Relaxed structures: P63/mmc Li3P(0001) on C2221 Y3TaO7(110)

6 cells of Li3P(0001) on 2 of Y3TaO7(110), with [1-100] along [001]; the film is strained by +1.6% and +1.5% in the plane and +0.2% along its normal. The learned potential PET-MAD placed the film on the substrate, for up to three pairs of terminations. DFT then relaxed up to 6 Å on each side of the interface, with the rest of the substrate held and the rest of the film rigid, and the same atoms of each slab alone.

The interface (108 Li, 84 O, 36 P, 12 Ta and 36 Y atoms), relaxed in r2SCAN+rVV10:
276
Lattice="0 7.4245 0 -12.8481 0 0 0 0 53.76" pbc="T T F"
O -9.116 2.911 6.596
O -2.692 2.911 6.596
O -6.574 3.998 7.769
O -0.15 3.998 7.769
O -6.636 7.154 7.755
O -0.212 7.154 7.755
O -9.013 5.577 7.864
O -2.589 5.577 7.864
O -10.273 0.383 8.034
O -3.849 0.383 8.034
Ta -8.492 3.655 8.067
Ta -2.068 3.655 8.067
Y -11.876 1.955 8.205
Y -5.452 1.955 8.205
Y -11.462 5.593 8.207
Y -5.038 5.593 8.207
Ta -8.443 7.366 8.393
Ta -2.019 7.366 8.393
O -7.814 1.823 8.738
O -1.39 1.823 8.738
O -10.462 3.604 8.817
O -4.038 3.604 8.817
O -8.434 7.16 10.237
O -2.01 7.16 10.237
O -11.773 1.746 10.333
O -5.349 1.746 10.333
O -8.305 3.871 10.27
O -1.881 3.871 10.27
O -11.733 5.653 10.389
O -5.309 5.653 10.389
Y -7.485 1.853 11.056
Y -1.061 1.853 11.056
Y -10.441 3.727 11.057
Y -4.017 3.727 11.057
Y -10.739 0 11.512
Y -4.315 0 11.512
Y -7.357 5.468 11.465
Y -0.933 5.468 11.465
O -9.542 1.867 12.082
O -3.118 1.867 12.082
O -9.446 5.568 12.136
O -3.022 5.568 12.136
O -6.532 0.188 12.341
O -0.108 0.188 12.341
O -6.658 3.405 12.437
O -0.234 3.405 12.437
O -10.857 7.236 13.835
O -4.433 7.236 13.835
O -6.94 5.568 13.92
O -0.516 5.568 13.92
O -10.906 4.02 13.985
O -4.482 4.02 13.985
Ta -12.794 0 14.335
Ta -6.37 0 14.335
Y -9.802 1.91 14.327
Y -3.378 1.91 14.327
Ta -12.786 3.712 14.323
Ta -6.362 3.712 14.323
Y -9.354 5.622 14.331
Y -2.93 5.622 14.331
O -8.249 0.308 14.673
O -1.825 0.308 14.673
O -12.216 1.856 14.738
O -5.792 1.856 14.738
O -8.299 3.524 14.823
O -1.875 3.524 14.823
O -12.498 7.117 16.221
O -6.074 7.117 16.221
O -12.624 3.9 16.317
O -6.2 3.9 16.317
O -9.71 1.856 16.522
O -3.286 1.856 16.522
O -9.627 5.568 16.581
O -3.203 5.568 16.581
Y -11.814 1.802 17.153
Y -5.39 1.802 17.153
Y -8.414 3.712 17.205
Y -1.99 3.712 17.205
Y -8.64 0 17.523
Y -2.216 0 17.523
Y -11.663 5.515 17.575
Y -5.239 5.515 17.575
O -7.426 1.856 18.148
O -1.002 1.856 18.148
O -7.343 5.568 18.207
O -0.919 5.568 18.207
O -10.853 0.188 18.411
O -4.429 0.188 18.411
O -10.979 3.405 18.507
O -4.555 3.405 18.507
O -8.757 7.229 19.914
O -2.338 7.211 19.915
O -8.783 3.959 19.951
O -2.339 3.968 19.959
O -11.243 5.559 19.991
O -4.821 5.571 20.006
Ta -4.241 0.001 20.413
Y -7.703 1.929 20.392
Y -1.284 1.901 20.398
Ta -10.655 3.713 20.413
Ta -4.205 3.707 20.384
Y -7.268 5.561 20.383
Y -0.829 5.572 20.4
Ta -10.705 7.421 20.363
O -12.582 0.267 20.782
O -10.135 1.839 20.792
O -3.701 1.847 20.763
O -6.137 3.493 20.845
O -6.171 0.269 20.886
O -12.575 3.493 20.897
O -10.42 7.119 22.269
O -3.938 7.136 22.297
O -10.39 3.903 22.406
O -3.991 3.885 22.392
O -1.231 1.873 22.557
O -7.715 2.131 22.576
O -7.623 5.442 22.56
O -1.179 5.489 22.573
Y -6.492 0.016 23.239
Y -9.782 1.69 23.161
Y -6.169 3.679 23.17
Y -12.716 3.71 23.273
Y -3.166 1.692 23.423
Y -0.118 7.355 23.448
Y -3.244 5.564 23.71
Y -9.56 5.712 23.66
O -5.302 1.734 24.015
O -11.776 1.762 24.062
O -8.532 0.192 24.228
O -11.71 5.576 24.234
O -5.453 5.595 24.206
O -2.104 7.375 24.535
P -2.052 3.5 25.565
Li -8.177 1.042 25.845
Li -12.35 1.966 25.83
Li -5.028 1.667 25.85
Li -11.449 5.439 26.023
Li -6.093 5.698 25.96
Li -1.805 6.085 26.043
Li -2.135 0.944 26.282
Li -4.066 4.371 26.921
Li -8.573 4.239 27.09
Li -10.579 0.553 27.183
P -10.784 3.144 27.333
P -6.394 3.054 27.301
Li -0.288 4.285 27.323
P -4.226 6.935 27.325
P -8.502 6.65 27.391
P -12.837 6.964 27.394
Li -6.449 0.509 27.746
Li -4.371 1.749 28.488
Li -8.62 1.942 28.455
Li -6.467 5.392 28.497
Li -10.588 5.552 28.477
Li -12.524 1.668 28.577
Li -2.138 6.441 28.58
Li -6.423 3.071 29.804
Li -10.671 3.203 29.821
Li -12.705 6.734 29.841
Li -8.521 6.818 29.829
Li -4.392 6.772 29.807
Li -2.096 3.189 29.933
Li -2.103 0.649 31.034
Li -10.658 0.674 31.034
P -4.224 1.912 31.024
Li -8.523 4.378 31.045
Li -4.27 4.377 31.038
P -2.1 5.594 31.016
Li -6.395 0.663 31.102
P -12.834 1.922 31.052
P -8.524 1.903 31.06
Li -12.79 4.378 31.104
P -10.668 5.615 31.088
P -6.387 5.613 31.083
Li -10.667 3.141 32.323
Li -6.384 3.141 32.323
Li -2.102 3.141 32.323
Li -12.809 6.854 32.323
Li -8.526 6.854 32.323
Li -4.243 6.854 32.323
Li -12.809 1.904 33.585
Li -8.526 1.904 33.585
Li -4.243 1.904 33.585
Li -10.667 5.616 33.585
Li -6.385 5.616 33.585
Li -2.102 5.616 33.585
Li -10.667 0.666 34.84
Li -6.384 0.666 34.84
Li -2.102 0.666 34.84
P -10.667 3.141 34.84
P -6.385 3.141 34.84
P -2.102 3.141 34.84
Li -12.808 4.378 34.84
Li -8.526 4.378 34.84
Li -4.243 4.378 34.84
P -12.809 6.853 34.84
P -8.526 6.853 34.84
P -4.243 6.853 34.84
Li -12.809 1.904 36.096
Li -8.526 1.904 36.096
Li -4.243 1.904 36.096
Li -10.667 5.616 36.096
Li -6.385 5.616 36.096
Li -2.102 5.616 36.096
Li -10.667 3.141 37.358
Li -6.384 3.141 37.358
Li -2.102 3.141 37.358
Li -12.808 6.853 37.358
Li -8.526 6.853 37.358
Li -4.243 6.853 37.358
Li -10.667 0.667 38.613
Li -6.384 0.667 38.613
Li -2.102 0.667 38.613
P -12.809 1.904 38.613
P -8.526 1.904 38.613
P -4.243 1.904 38.613
Li -12.809 4.379 38.613
Li -8.526 4.379 38.613
Li -4.243 4.379 38.613
P -10.667 5.617 38.613
P -6.385 5.617 38.613
P -2.102 5.617 38.613
Li -10.667 3.141 39.869
Li -6.384 3.141 39.869
Li -2.102 3.141 39.869
Li -12.809 6.854 39.869
Li -8.526 6.854 39.869
Li -4.243 6.854 39.869
Li -12.809 1.904 41.131
Li -8.526 1.904 41.131
Li -4.243 1.904 41.131
Li -10.667 5.616 41.131
Li -6.385 5.616 41.131
Li -2.102 5.616 41.131
Li -10.667 0.666 42.386
Li -6.384 0.666 42.386
Li -2.102 0.666 42.386
P -10.667 3.141 42.386
P -6.385 3.141 42.386
P -2.102 3.141 42.386
Li -12.808 4.378 42.386
Li -8.526 4.378 42.386
Li -4.243 4.378 42.386
P -12.809 6.853 42.386
P -8.526 6.853 42.386
P -4.243 6.853 42.386
Li -12.812 1.904 43.632
Li -8.53 1.904 43.632
Li -4.247 1.904 43.632
Li -10.671 5.616 43.632
Li -6.388 5.616 43.632
Li -2.106 5.616 43.632
Li -10.671 3.142 44.854
Li -6.388 3.142 44.854
Li -2.105 3.142 44.854
Li -12.812 6.854 44.854
Li -8.529 6.854 44.854
Li -4.247 6.854 44.854
Li -10.668 0.667 46.047
Li -6.385 0.667 46.047
Li -2.103 0.667 46.047
Li -12.809 4.38 46.047
Li -8.527 4.38 46.047
Li -4.244 4.38 46.047
P -12.809 1.904 46.158
P -8.527 1.904 46.158
P -4.244 1.904 46.158
P -10.668 5.617 46.158
P -6.385 5.617 46.158
P -2.103 5.617 46.158
Li -10.666 3.139 47.286
Li -6.383 3.139 47.286
Li -2.1 3.139 47.286
Li -12.807 6.851 47.286
Li -8.524 6.851 47.286
Li -4.242 6.851 47.286

The strained slab of P63/mmc Li3P(0001) alone (108 Li and 36 P atoms), relaxed in r2SCAN+rVV10:
144
Lattice="0 7.4245 0 -12.8481 0 0 0 0 34.56" pbc="T T F"
Li -12.802 1.918 6.705
Li -8.52 1.918 6.705
Li -4.237 1.918 6.705
Li -10.661 5.63 6.705
Li -6.378 5.63 6.705
Li -2.095 5.63 6.705
P -10.661 3.152 7.821
P -6.378 3.152 7.821
P -2.095 3.152 7.821
P -12.802 6.865 7.821
P -8.52 6.865 7.821
P -4.237 6.865 7.821
Li -10.661 0.678 7.919
Li -6.378 0.678 7.919
Li -2.095 0.678 7.919
Li -12.802 4.39 7.919
Li -8.52 4.39 7.919
Li -4.237 4.39 7.919
Li -12.802 1.917 9.139
Li -8.519 1.917 9.139
Li -4.237 1.917 9.139
Li -10.661 5.63 9.139
Li -6.378 5.63 9.139
Li -2.095 5.63 9.139
Li -10.661 3.155 10.357
Li -6.378 3.155 10.357
Li -2.095 3.155 10.357
Li -12.802 6.867 10.357
Li -8.519 6.867 10.357
Li -4.237 6.867 10.357
Li -10.661 0.682 11.62
Li -6.378 0.682 11.62
Li -2.095 0.682 11.62
P -12.802 1.919 11.623
P -8.519 1.919 11.623
P -4.237 1.919 11.623
Li -12.802 4.394 11.62
Li -8.519 4.394 11.62
Li -4.237 4.394 11.62
P -10.661 5.631 11.623
P -6.378 5.631 11.623
P -2.095 5.631 11.623
Li -10.661 3.155 12.862
Li -6.378 3.155 12.862
Li -2.095 3.155 12.862
Li -12.802 6.867 12.862
Li -8.519 6.867 12.862
Li -4.237 6.867 12.862
Li -12.802 1.918 14.124
Li -8.519 1.918 14.124
Li -4.237 1.918 14.124
Li -10.661 5.63 14.124
Li -6.378 5.63 14.124
Li -2.095 5.63 14.124
Li -10.661 0.68 15.379
Li -6.378 0.68 15.379
Li -2.095 0.68 15.379
P -10.661 3.155 15.379
P -6.378 3.155 15.379
P -2.095 3.155 15.379
Li -12.802 4.392 15.379
Li -8.519 4.392 15.379
Li -4.237 4.392 15.379
P -12.802 6.867 15.379
P -8.519 6.867 15.379
P -4.237 6.867 15.379
Li -12.802 1.918 16.635
Li -8.519 1.918 16.635
Li -4.237 1.918 16.635
Li -10.661 5.63 16.635
Li -6.378 5.63 16.635
Li -2.095 5.63 16.635
Li -10.661 3.155 17.897
Li -6.378 3.155 17.897
Li -2.095 3.155 17.897
Li -12.802 6.867 17.897
Li -8.519 6.867 17.897
Li -4.237 6.867 17.897
Li -10.661 0.681 19.152
Li -6.378 0.681 19.152
Li -2.095 0.681 19.152
P -12.802 1.919 19.152
P -8.519 1.919 19.152
P -4.237 1.919 19.152
Li -12.802 4.393 19.152
Li -8.519 4.393 19.152
Li -4.237 4.393 19.152
P -10.661 5.631 19.152
P -6.378 5.631 19.152
P -2.095 5.631 19.152
Li -10.661 3.155 20.407
Li -6.378 3.155 20.407
Li -2.095 3.155 20.407
Li -12.802 6.867 20.407
Li -8.519 6.867 20.407
Li -4.237 6.867 20.407
Li -12.802 1.918 21.67
Li -8.519 1.918 21.67
Li -4.237 1.918 21.67
Li -10.661 5.63 21.67
Li -6.378 5.63 21.67
Li -2.095 5.63 21.67
Li -10.661 0.68 22.925
Li -6.378 0.68 22.925
Li -2.095 0.68 22.925
P -10.661 3.155 22.925
P -6.378 3.155 22.925
P -2.095 3.155 22.925
Li -12.802 4.392 22.925
Li -8.519 4.392 22.925
Li -4.237 4.392 22.925
P -12.802 6.867 22.925
P -8.519 6.867 22.925
P -4.237 6.867 22.925
Li -12.806 1.918 24.171
Li -8.523 1.918 24.171
Li -4.24 1.918 24.171
Li -10.664 5.63 24.171
Li -6.382 5.63 24.171
Li -2.099 5.63 24.171
Li -10.664 3.156 25.393
Li -6.381 3.156 25.393
Li -2.099 3.156 25.393
Li -12.805 6.868 25.393
Li -8.523 6.868 25.393
Li -4.24 6.868 25.393
Li -10.661 0.681 26.586
Li -6.379 0.681 26.586
Li -2.096 0.681 26.586
Li -12.803 4.394 26.586
Li -8.52 4.394 26.586
Li -4.237 4.394 26.586
P -12.803 1.918 26.697
P -8.52 1.918 26.697
P -4.238 1.918 26.697
P -10.662 5.631 26.697
P -6.379 5.631 26.697
P -2.096 5.631 26.697
Li -10.659 3.153 27.825
Li -6.376 3.153 27.825
Li -2.094 3.153 27.825
Li -12.8 6.865 27.825
Li -8.518 6.865 27.825
Li -4.235 6.865 27.825

The interface (108 Li, 84 O, 36 P, 12 Ta and 36 Y atoms), relaxed in r2SCAN+rVV10:
276
Lattice="0 7.4245 0 -12.8481 0 0 0 0 53.76" pbc="T T F"
O -10.548 3.737 7.038
O -4.124 3.737 7.038
O -7.382 1.874 7.186
O -0.958 1.874 7.186
O -7.415 5.501 7.395
O -0.991 5.501 7.395
Y -9.498 1.954 7.746
Y -3.074 1.954 7.746
Y -12.584 3.684 7.893
Y -6.16 3.684 7.893
Y -9.423 5.281 8.156
Y -2.999 5.281 8.156
Y -6.603 7.416 8.234
Y -0.179 7.416 8.234
O -11.543 1.722 8.806
O -5.119 1.722 8.806
O -11.442 5.785 8.776
O -5.018 5.785 8.776
O -8.778 0.171 9.014
O -2.354 0.171 9.014
O -8.801 3.376 9.17
O -2.377 3.376 9.17
O -6.606 7.205 10.549
O -0.182 7.205 10.549
O -6.569 3.981 10.552
O -0.145 3.981 10.552
O -9.032 5.548 10.623
O -2.607 5.548 10.623
Y -11.878 1.871 10.991
Y -5.454 1.871 10.991
Ta -8.446 3.713 11.042
Ta -2.022 3.713 11.042
Y -11.466 5.624 10.974
Y -5.042 5.624 10.974
Ta -8.531 7.417 11.018
Ta -2.107 7.417 11.018
O -7.907 1.852 11.429
O -1.483 1.852 11.429
O -10.393 0.242 11.464
O -3.969 0.242 11.464
O -10.393 3.516 11.512
O -3.97 3.516 11.512
O -8.177 7.117 12.902
O -1.753 7.117 12.902
O -8.303 3.9 12.998
O -1.879 3.9 12.998
O -11.813 1.856 13.202
O -5.388 1.856 13.202
O -11.73 5.568 13.261
O -5.306 5.568 13.261
Y -7.493 1.802 13.834
Y -1.069 1.802 13.834
Y -10.516 3.712 13.886
Y -4.092 3.712 13.886
Y -10.742 0 14.204
Y -4.318 0 14.204
Y -7.341 5.515 14.256
Y -0.917 5.515 14.256
O -9.528 1.856 14.828
O -3.105 1.856 14.828
O -9.446 5.568 14.887
O -3.022 5.568 14.887
O -6.532 0.188 15.092
O -0.108 0.188 15.092
O -6.658 3.405 15.188
O -0.234 3.405 15.188
O -10.857 7.236 16.586
O -4.433 7.236 16.586
O -10.906 4.02 16.736
O -4.482 4.02 16.736
O -6.94 5.568 16.671
O -0.516 5.568 16.671
Ta -12.794 0 17.086
Ta -6.37 0 17.086
Y -9.802 1.91 17.077
Y -3.378 1.91 17.077
Ta -12.786 3.712 17.074
Ta -6.362 3.712 17.074
Y -9.354 5.622 17.082
Y -2.93 5.622 17.082
O -8.249 0.308 17.423
O -1.825 0.308 17.423
O -12.216 1.856 17.488
O -5.792 1.856 17.488
O -8.299 3.524 17.574
O -1.875 3.524 17.574
O -12.498 7.117 18.972
O -6.074 7.117 18.972
O -12.624 3.9 19.068
O -6.2 3.9 19.068
O -3.276 1.811 19.266
O -9.712 1.86 19.257
O -9.603 5.567 19.317
O -3.182 5.596 19.319
Y -11.778 1.779 19.929
Y -5.4 1.769 19.921
Y -8.397 3.692 19.918
Y -1.995 3.705 19.889
Y -8.61 0.002 20.336
Y -2.242 0.013 20.303
Y -11.651 5.539 20.31
Y -5.276 5.546 20.339
O -7.41 1.911 20.986
O -0.978 1.968 21.036
O -10.783 0.143 21.061
O -4.426 0.137 21.126
O -4.263 3.494 21.088
O -7.375 5.433 21.112
O -0.949 5.42 21.075
O -10.692 3.473 21.221
O -11.349 5.549 22.633
O -8.669 7.316 22.585
O -2.259 7.303 22.555
O -4.931 5.534 22.663
Ta -4.35 3.614 22.943
Ta -10.737 3.709 23.079
Ta -10.668 7.366 23.125
Y -0.855 5.679 23.21
Ta -4.233 7.387 23.175
O -3.682 1.851 23.322
Y -1.248 1.882 23.263
O -12.575 0.294 23.412
Y -7.811 1.859 23.431
Y -7.195 5.653 23.369
O -10.293 1.879 23.474
O -6.143 3.374 23.493
O -2.589 4.181 23.503
O -6.092 0.355 23.623
O -8.941 4.14 23.578
O -12.572 3.543 23.71
O -3.608 6.658 24.736
O -10.052 6.937 24.759
Li -3.177 4.894 25.214
Li -10.56 1.21 25.506
Li -6.136 0.47 25.581
Li -8.83 4.127 25.598
Li -12.556 3.778 25.744
Li -2.345 0.164 25.872
Li -6.136 3.132 26.293
Li -8.858 6.734 26.261
P -8.286 1.814 26.426
P -6.59 5.548 26.403
Li -12.625 6.518 26.573
Li -4.303 6.557 26.646
P -12.777 1.528 26.774
P -4.159 1.668 26.885
Li -2.005 2.809 26.924
P -10.696 5.065 26.987
P -1.815 5.314 26.987
Li -10.56 2.746 27.396
Li -6.352 0.613 27.946
Li -4.061 3.998 27.936
Li -8.37 4.321 27.943
Li -10.833 0.033 28.058
Li -1.931 0.321 28.169
Li -12.754 4.227 28.178
Li -8.465 1.687 29.206
Li -6.268 5.461 29.161
Li -4.163 1.637 29.32
Li -12.739 1.669 29.317
Li -10.563 5.16 29.391
Li -2.048 5.325 29.396
P -10.588 0.418 30.507
P -6.324 0.425 30.507
Li -6.3 2.91 30.487
P -8.445 4.114 30.519
P -4.167 4.152 30.521
Li -12.728 6.582 30.534
Li -8.448 6.599 30.475
P -2.015 0.407 30.614
Li -2.031 2.877 30.574
P -12.727 4.096 30.634
Li -4.17 6.617 30.55
Li -10.587 2.864 30.66
Li -12.731 1.65 31.808
Li -8.448 1.65 31.808
Li -4.166 1.65 31.808
Li -10.59 5.362 31.808
Li -6.307 5.362 31.808
Li -2.024 5.362 31.808
Li -10.59 0.413 33.07
Li -6.307 0.413 33.07
Li -2.024 0.413 33.07
Li -12.731 4.125 33.07
Li -8.448 4.125 33.07
Li -4.166 4.125 33.07
P -12.731 1.649 34.325
P -8.448 1.649 34.325
P -4.166 1.649 34.325
Li -10.59 2.887 34.325
Li -6.307 2.887 34.325
Li -2.024 2.887 34.325
P -10.59 5.362 34.325
P -6.307 5.362 34.325
P -2.024 5.362 34.325
Li -12.731 6.599 34.325
Li -8.448 6.599 34.325
Li -4.166 6.599 34.325
Li -10.59 0.412 35.581
Li -6.307 0.412 35.581
Li -2.024 0.412 35.581
Li -12.731 4.125 35.581
Li -8.448 4.125 35.581
Li -4.166 4.125 35.581
Li -12.731 1.65 36.843
Li -8.448 1.65 36.843
Li -4.166 1.65 36.843
Li -10.59 5.362 36.843
Li -6.307 5.362 36.843
Li -2.024 5.362 36.843
P -10.59 0.413 38.098
P -6.307 0.413 38.098
P -2.024 0.413 38.098
Li -10.59 2.888 38.098
Li -6.307 2.888 38.098
Li -2.024 2.888 38.098
P -12.731 4.126 38.098
P -8.448 4.126 38.098
P -4.166 4.126 38.098
Li -12.731 6.6 38.098
Li -8.448 6.6 38.098
Li -4.166 6.6 38.098
Li -12.731 1.65 39.354
Li -8.448 1.65 39.354
Li -4.166 1.65 39.354
Li -10.59 5.362 39.354
Li -6.307 5.362 39.354
Li -2.024 5.362 39.354
Li -10.59 0.413 40.616
Li -6.307 0.413 40.616
Li -2.024 0.413 40.616
Li -12.731 4.125 40.616
Li -8.448 4.125 40.616
Li -4.166 4.125 40.616
P -12.731 1.649 41.871
P -8.448 1.649 41.871
P -4.166 1.649 41.871
Li -10.59 2.887 41.871
Li -6.307 2.887 41.871
Li -2.024 2.887 41.871
P -10.59 5.362 41.871
P -6.307 5.362 41.871
P -2.024 5.362 41.871
Li -12.731 6.599 41.871
Li -8.448 6.599 41.871
Li -4.166 6.599 41.871
Li -10.593 0.413 43.117
Li -6.311 0.413 43.117
Li -2.028 0.413 43.117
Li -12.735 4.125 43.117
Li -8.452 4.125 43.117
Li -4.169 4.125 43.117
Li -12.734 1.651 44.339
Li -8.452 1.651 44.339
Li -4.169 1.651 44.339
Li -10.593 5.363 44.339
Li -6.31 5.363 44.339
Li -2.028 5.363 44.339
Li -10.591 2.889 45.532
Li -6.308 2.889 45.532
Li -2.025 2.889 45.532
Li -12.732 6.601 45.532
Li -8.449 6.601 45.532
Li -4.167 6.601 45.532
P -10.591 0.413 45.643
P -6.308 0.413 45.643
P -2.025 0.413 45.643
P -12.732 4.125 45.643
P -8.449 4.125 45.643
P -4.167 4.125 45.643
Li -12.729 1.648 46.771
Li -8.447 1.648 46.771
Li -4.164 1.648 46.771
Li -10.588 5.36 46.771
Li -6.305 5.36 46.771
Li -2.023 5.36 46.771
